Relaxed structures from a DFT study of an ordered monolayer of the carboxylic acid C3H6O2 (R-COOH → RCOO* + ½ H2, R = ethyl) on bare Co(0001)

They can include metastable forms, forms that only their symmetry keeps from distorting, and reference structures, such as a clean host or a free molecule. Many lattices were held, and may come from another functional. Learned potentials proposed many of the starting structures, and made any amorphous part.

A slab (6 C, 28 Co, 10 H and 4 O atoms, net moment 45.8 μB), relaxed in rev-vdW-DF2 with the first 14 atoms held:
48
Lattice="-8.6217 -2.1333 0 0 -4.2666 0 0 0 30" pbc="T T F"
Co -6.158 -4.978 1
Co -3.695 -4.978 1
Co -7.39 -2.844 1
Co -4.927 -2.844 1
Co -2.463 -2.844 1
Co 0 -2.844 1
Co -1.232 -0.711 1
Co -7.39 -5.689 3.001
Co -6.158 -3.556 3.001
Co -3.695 -3.555 3.001
Co -1.232 -3.555 3.001
Co -4.927 -1.422 3.001
Co -2.463 -1.422 3.001
Co 0 -1.422 3.001
Co -6.149 -4.986 5.001
Co -3.703 -4.962 5.034
Co -2.458 -2.864 5.047
Co -7.405 -2.85 5.001
Co -4.894 -2.833 5.036
Co -0.021 -2.835 5.048
Co -1.212 -0.702 5.055
Co -7.387 -5.693 6.906
Co -6.165 -3.557 6.871
Co -2.47 -1.424 6.908
Co -8.58 -3.565 7.024
Co -4.96 -1.415 6.987
Co -1.232 -3.568 7.057
Co -3.709 -3.549 7.056
O -5.454 -1.707 8.875
O -1.253 -3.852 9.003
O -8.453 -3.474 8.995
O -3.99 -3.422 9.018
C -4.871 -2.656 9.52
C -0.668 -0.565 9.574
H -6.219 -3.592 10.78
H -2.002 -1.534 10.821
C -5.356 -2.916 10.924
C -1.111 -0.894 10.984
H -8.292 -4.618 11.321
H -5.761 -1.976 11.332
H -3.937 -4.481 11.407
H -1.476 -4.238 11.457
C -4.336 -3.56 11.854
C -0.104 -1.63 11.86
H -3.487 -2.886 12.049
H -7.908 -3.097 12.172
H -4.798 -3.809 12.822
H -0.594 -2.003 12.773

A slab (6 C, 28 Co, 10 H and 4 O atoms, net moment 45.8 μB), relaxed in rev-vdW-DF2 with the first 14 atoms held:
48
Lattice="-8.6217 -2.1333 0 0 -4.2666 0 0 0 30" pbc="T T F"
Co -6.158 -4.978 1
Co -3.695 -4.978 1
Co -7.39 -2.844 1
Co -4.927 -2.844 1
Co -2.463 -2.844 1
Co 0 -2.844 1
Co -1.232 -0.711 1
Co -7.39 -5.689 3.001
Co -6.158 -3.556 3.001
Co -3.695 -3.555 3.001
Co -1.232 -3.555 3.001
Co -4.927 -1.422 3.001
Co -2.463 -1.422 3.001
Co 0 -1.422 3.001
Co -6.132 -4.979 5.014
Co -7.4 -2.856 5.003
Co -4.921 -2.823 5.026
Co -2.439 -2.832 5.039
Co -0.018 -2.835 5.025
Co -3.692 -4.994 5.052
Co -1.237 -0.705 5.074
Co -7.365 -5.686 6.876
Co -6.142 -3.556 6.922
Co -3.694 -3.557 6.905
Co -8.57 -3.542 6.989
Co -1.213 -3.534 7.043
Co -2.482 -1.411 7.039
Co -4.954 -1.42 7.063
O -8.073 -3.167 8.859
O -0.879 -3.552 8.995
O -2.684 -1.381 8.978
O -4.931 -1.584 9.06
C -0.004 -0.056 9.494
C -3.775 -1.58 9.608
H -7.185 -5.548 10.656
C -8.078 -6.166 10.868
H -2.879 -2.697 11.12
C -3.606 -1.872 11.085
H -7.702 -2.839 11.299
H -0.772 -2.384 11.349
H -5.402 -3.048 11.397
H -3.08 -1.006 11.526
C -0.389 -3.299 11.819
C -4.852 -2.226 11.879
H -5.535 -1.371 11.973
H -1.248 -3.927 12.103
H -8.48 -5.158 12.745
H -4.572 -2.544 12.896

A slab (6 C, 28 Co, 10 H and 4 O atoms, net moment 46.1 μB), relaxed in rev-vdW-DF2 with the first 14 atoms held:
48
Lattice="-6.1583 2.1333 0 -4.9267 -4.2666 0 0 0 30" pbc="T T F"
Co -7.39 -2.844 1
Co -4.927 -2.844 1
Co -8.622 -0.711 1
Co -6.158 -0.711 1
Co -3.695 -0.711 1
Co -1.232 -0.711 1
Co -4.927 1.422 1
Co -6.158 -3.555 3.001
Co -9.853 -1.422 3.001
Co -7.39 -1.422 3.001
Co -4.927 -1.422 3.001
Co -2.463 -1.422 3.001
Co -6.158 0.711 3.001
Co -3.695 0.711 3.001
Co -7.407 -2.859 5.012
Co -4.913 -2.836 5.031
Co -8.646 -0.715 5.011
Co -6.144 -0.695 5.029
Co -3.71 -0.695 5.045
Co -1.223 -0.713 5.023
Co -4.931 1.425 5.1
Co -6.156 -3.561 6.915
Co -7.401 -1.43 6.87
Co -2.485 -1.424 6.92
Co -9.831 -1.408 7.037
Co -4.96 -1.426 6.989
Co -6.218 0.716 7.036
Co -3.66 0.701 7.07
O -5.513 -1.593 8.852
O -9.555 -1.386 8.976
O -6.519 0.425 8.998
O -3.592 0.874 9.064
C -6.1 -0.668 9.514
C -9.098 -2.397 9.613
H -5.807 -3.032 11.012
C -6.332 -0.929 10.982
C -9.377 -2.407 11.105
H -7.41 -1.103 11.094
H -5.541 1.705 11.148
H -4.449 -1.94 11.292
H -3.496 -0.078 11.357
C -5.513 -2.097 11.509
H -9.243 -1.387 11.49
H -6.143 -0.007 11.545
C -3.705 0.826 11.945
H -7.672 -3.055 12.305
H -5.636 -2.209 12.598
H -4.295 0.54 12.83

A slab (28 Co atoms, net moment 46.2 μB), relaxed in rev-vdW-DF2 with the first 14 atoms held:
28
Lattice="-6.1583 2.1333 0 -4.9267 -4.2666 0 0 0 30" pbc="T T F"
Co -7.39 -2.844 1
Co -4.927 -2.844 1
Co -8.622 -0.711 1
Co -6.158 -0.711 1
Co -3.695 -0.711 1
Co -1.232 -0.711 1
Co -4.927 1.422 1
Co -6.158 -3.556 3.001
Co -9.853 -1.422 3.001
Co -7.39 -1.422 3.001
Co -4.927 -1.422 3.001
Co -2.463 -1.422 3.001
Co -6.158 0.711 3.001
Co -3.695 0.711 3.001
Co -7.395 -2.843 5.045
Co -4.932 -2.844 5.045
Co -8.627 -0.711 5.045
Co -6.164 -0.71 5.045
Co -3.7 -0.711 5.045
Co -1.237 -0.711 5.045
Co -4.932 1.423 5.045
Co -6.162 -3.557 6.983
Co -9.857 -1.424 6.983
Co -7.393 -1.424 6.983
Co -4.93 -1.424 6.983
Co -2.467 -1.424 6.983
Co -6.162 0.709 6.983
Co -3.699 0.71 6.983

A slab (3 C, 16 Co, 5 H and 2 O atoms, net moment 26.6 μB), relaxed in rev-vdW-DF2 with the first 8 atoms held:
26
Lattice="-4.9267 0 0 0 -4.2666 0 0 0 30" pbc="T T F"
Co -2.463 -2.844 1
Co 0 -2.844 1
Co -3.695 -0.711 1
Co -1.232 -0.711 1
Co -3.695 -3.555 3.001
Co -1.232 -3.555 3.001
Co -2.463 -1.422 3.001
Co 0 -1.422 3.001
Co -4.909 -2.853 5.02
Co -3.674 -0.694 5.049
Co -1.241 -0.72 5.019
Co -2.481 -2.83 5.057
Co -1.227 -3.561 6.909
Co -4.921 -1.423 6.916
Co -3.722 -3.552 7.048
Co -2.427 -1.425 7.045
O -3.742 -3.391 9.01
O -2.266 -1.679 8.995
C -2.958 -2.571 9.598
H -0.997 -3.918 10.948
C -2.786 -2.684 11.096
H -0.676 -2.178 11.092
C -1.326 -2.99 11.443
H -3.459 -3.47 11.467
H -3.091 -1.726 11.552
H -1.199 -3.102 12.531

A slab (3 C, 16 Co, 5 H and 2 O atoms, net moment 26.8 μB), relaxed in rev-vdW-DF2 with the first 8 atoms held:
26
Lattice="2.4633 4.2666 0 -4.9267 0 0 0 0 30" pbc="T T F"
Co -2.463 1.422 1
Co 0 1.422 1
Co -1.232 3.555 1
Co 1.232 3.555 1
Co -3.695 0.711 3.001
Co -1.232 0.711 3.001
Co -2.463 2.844 3.001
Co 0 2.844 3.001
Co -2.475 1.433 5.041
Co 0.014 1.416 5.031
Co -1.247 3.559 5.048
Co 1.238 3.554 5.024
Co -1.218 0.723 6.925
Co 0.005 2.83 6.918
Co -3.667 0.696 7.034
Co -2.483 2.851 7.033
O -3.292 0.275 8.939
O -2.472 2.994 8.998
C -1.553 3.683 9.556
H 0.503 2.171 10.521
H -1.028 1.257 10.633
C -1.246 3.389 11.003
C -0.444 2.08 11.077
H -0.674 4.227 11.428
H -2.196 3.287 11.552
H -0.217 1.826 12.124

A slab (3 C, 16 Co, 5 H and 2 O atoms, net moment 26.9 μB), relaxed in rev-vdW-DF2 with the first 8 atoms held:
26
Lattice="2.4633 4.2666 0 -4.9267 0 0 0 0 30" pbc="T T F"
Co -2.463 1.422 1
Co 0 1.422 1
Co -1.232 3.555 1
Co 1.232 3.555 1
Co -3.695 0.711 3.001
Co -1.232 0.711 3.001
Co -2.463 2.844 3.001
Co 0 2.844 3.001
Co -2.473 1.43 5.036
Co 0.013 1.429 5.032
Co -1.247 3.549 5.049
Co 1.232 3.55 5.027
Co -1.2 0.731 6.914
Co -3.676 0.69 7.006
Co -2.495 2.836 7.022
Co 0.002 2.857 6.969
O -0.499 4.104 8.759
O -2.378 2.884 9.024
C -1.324 3.412 9.488
H 0.767 1.91 10.421
H -0.768 1.01 10.608
C -0.948 3.159 10.924
C -0.162 1.84 11.008
H -0.337 3.997 11.292
H -1.871 3.096 11.522
H 0.096 1.615 12.055

A slab (3 C, 20 Co, 5 H and 2 O atoms, net moment 32.8 μB), relaxed in rev-vdW-DF2 with the first 10 atoms held:
30
Lattice="-6.1583 -2.1333 0 0 -4.2666 0 0 0 30" pbc="T T F"
Co -3.695 -4.978 1
Co -4.927 -2.844 1
Co -2.463 -2.844 1
Co 0 -2.844 1
Co -1.232 -0.711 1
Co -4.927 -5.689 3.001
Co -3.695 -3.555 3.001
Co -1.232 -3.555 3.001
Co -2.463 -1.422 3.001
Co 0 -1.422 3.001
Co -3.694 -4.983 5.003
Co -4.939 -2.855 5.027
Co -2.448 -2.854 5.028
Co -0.022 -2.833 5.054
Co -1.209 -0.698 5.066
Co -4.9 -5.689 6.915
Co -3.697 -3.561 6.927
Co -2.477 -1.427 6.923
Co -6.129 -3.553 7.05
Co -1.263 -3.559 7.057
O -1.302 -3.736 9.021
O -5.987 -3.318 8.998
C -0.501 -0.279 9.603
H -4.844 -5.038 10.81
H -4.251 -2.445 10.946
C -0.264 -0.122 11.085
C -4.996 -1.731 11.329
H -1.017 -3.697 11.491
H -0.394 -1.105 11.567
H -4.818 -5.848 12.404

A slab (3 C, 20 Co, 5 H and 2 O atoms, net moment 32.9 μB), relaxed in rev-vdW-DF2 with the first 10 atoms held:
30
Lattice="-6.1583 -2.1333 0 0 -4.2666 0 0 0 30" pbc="T T F"
Co -3.695 -4.978 1
Co -4.927 -2.844 1
Co -2.463 -2.844 1
Co 0 -2.844 1
Co -1.232 -0.711 1
Co -4.927 -5.689 3.001
Co -3.695 -3.555 3.001
Co -1.232 -3.555 3.001
Co -2.463 -1.422 3.001
Co 0 -1.422 3.001
Co -6.149 -4.985 5.005
Co -4.905 -2.856 5.034
Co -1.239 -0.723 5.03
Co -3.668 -4.967 5.058
Co -2.481 -2.835 5.069
Co -4.938 -5.693 6.93
Co -6.147 -3.563 6.931
Co -1.204 -3.567 6.921
Co -3.719 -3.562 7.07
Co -2.428 -1.43 7.056
O -3.714 -3.415 9.037
O -2.215 -1.724 8.997
C -2.901 -2.614 9.612
H -1.07 -4.225 10.902
H -0.506 -2.537 10.982
C -2.676 -2.758 11.1
C -1.245 -3.249 11.38
H -3.422 -3.46 11.5
H -2.836 -1.774 11.573
H -1.081 -3.357 12.463

A slab (3 C, 20 Co, 5 H and 2 O atoms, net moment 32.8 μB), relaxed in rev-vdW-DF2 with the first 10 atoms held:
30
Lattice="-6.1583 -2.1333 0 0 -4.2666 0 0 0 30" pbc="T T F"
Co -3.695 -4.978 1
Co -4.927 -2.844 1
Co -2.463 -2.844 1
Co 0 -2.844 1
Co -1.232 -0.711 1
Co -4.927 -5.689 3.001
Co -3.695 -3.555 3.001
Co -1.232 -3.555 3.001
Co -2.463 -1.422 3.001
Co 0 -1.422 3.001
Co -3.709 -4.994 5.031
Co -2.44 -2.86 5.032
Co -4.918 -2.832 5.026
Co -1.233 -0.698 5.028
Co -6.155 -5.002 5.068
Co -6.156 -3.55 6.913
Co -3.695 -3.553 6.929
Co -2.458 -1.419 6.93
Co -4.904 -5.687 7.07
Co -1.251 -3.553 7.078
O -5.024 -5.599 9.033
O -1.128 -3.467 9.046
C -6.151 -5.551 9.635
C -6.152 -5.427 11.146
H -4.504 -4.009 11.309
H -0.818 -2.611 11.413
H -0.289 -4.281 11.549
H -4.021 -1.433 11.517
C -4.818 -4.974 11.736
H -4.9 -4.862 12.828
